Relaxed structures: Fm-3m LiBr(100) on I-42d CaGeN2(001)

2 cells of LiBr(100) on 1 of CaGeN2(001), with [010] along [010]; the film is strained by −0.1% and −0.1% in the plane and +0.3% along its normal. The learned potential PET-MAD placed the film on the substrate, for up to three pairs of terminations. DFT then relaxed up to 6 Å on each side of the interface, with the rest of the substrate held and the rest of the film rigid, and the same atoms of each slab alone.

The interface (14 Br, 11 Ca, 11 Ge, 14 Li and 22 N atoms), relaxed in r2SCAN+rVV10:
72
Lattice="5.4352 0 0 0 5.4352 0 0 0 51.2" pbc="T T F"
N 0.778 1.96 6.772
Ca 2.791 2.735 7.157
Ge 0.262 0.447 7.446
N 4.088 0.88 8.248
N 1.355 4.582 8.157
Ca 0.104 2.784 9.093
Ge 2.734 5.411 9.116
N 3.634 4.009 9.935
N 1.813 1.285 10.072
Ca 5.413 0.003 10.897
Ge 2.728 2.687 10.89
N 1.351 3.634 11.739
N 4.066 1.784 11.812
Ca 2.718 0 12.656
Ge 0 2.718 12.656
N 0.928 1.359 13.54
N 4.507 4.076 13.54
Ge 0 0 14.423
Ca 2.718 2.718 14.423
N 4.076 0.928 15.306
N 1.359 4.507 15.306
Ge 2.718 0 16.19
Ca 0 2.718 16.19
N 1.789 1.359 17.073
N 3.646 4.076 17.073
Ca 0 0 17.956
Ge 2.718 2.718 17.956
N 4.076 1.789 18.84
N 1.359 3.646 18.84
Ca 2.718 0 19.723
Ge 0 2.718 19.723
N 0.92 1.366 20.632
N 4.5 4.078 20.575
Ca 2.709 2.742 21.48
Ge 5.4 5.43 21.481
N 3.996 0.915 22.273
N 1.284 4.532 22.445
Ge 2.691 0.008 23.248
Ca 0.059 2.618 23.252
N 3.588 4.103 24.137
N 1.872 1.411 24.169
Ge 3.157 2.491 24.904
Ca 0.032 5.354 25.176
N 4.708 1.971 25.508
Li 4.87 2.231 27.423
Br 2.135 2.247 27.997
Br 4.966 4.901 28.034
Li 2.302 4.974 28.369
Br 4.921 2.234 30.838
Li 2.198 2.25 30.791
Br 2.226 4.962 30.859
Li 4.953 4.955 30.878
Br 2.219 2.246 33.563
Li 4.936 2.246 33.563
Li 2.219 4.963 33.563
Br 4.936 4.963 33.563
Li 2.219 2.246 36.292
Br 4.936 2.246 36.292
Br 2.219 4.963 36.292
Li 4.936 4.963 36.292
Br 2.219 2.246 39.021
Li 4.936 2.246 39.021
Li 2.219 4.963 39.021
Br 4.936 4.963 39.021
Br 4.939 2.244 41.706
Br 2.221 4.961 41.706
Li 2.232 2.252 41.789
Li 4.949 4.97 41.789
Li 4.936 2.249 44.269
Li 2.219 4.966 44.269
Br 2.219 2.245 44.504
Br 4.936 4.962 44.504

The strained slab of Fm-3m LiBr(100) alone (14 Br and 14 Li atoms), relaxed in r2SCAN+rVV10:
28
Lattice="5.4352 0 0 0 5.4352 0 0 0 30.24" pbc="T T F"
Br 2.231 2.265 6.904
Br 4.945 4.98 6.908
Li 4.952 2.265 7.149
Li 2.244 4.986 7.145
Li 2.23 2.267 9.609
Li 4.949 4.984 9.616
Br 4.947 2.264 9.707
Br 2.229 4.984 9.709
Br 2.227 2.265 12.395
Li 4.945 2.265 12.395
Li 2.227 4.983 12.395
Br 4.945 4.983 12.395
Li 2.227 2.265 15.124
Br 4.945 2.265 15.124
Br 2.227 4.983 15.124
Li 4.945 4.983 15.124
Br 2.227 2.265 17.853
Li 4.945 2.265 17.853
Li 2.227 4.983 17.853
Br 4.945 4.983 17.853
Br 4.947 2.263 20.538
Br 2.23 4.981 20.538
Li 2.24 2.272 20.621
Li 4.958 4.99 20.621
Li 4.945 2.269 23.101
Li 2.227 4.986 23.101
Br 2.228 2.264 23.336
Br 4.945 4.982 23.336
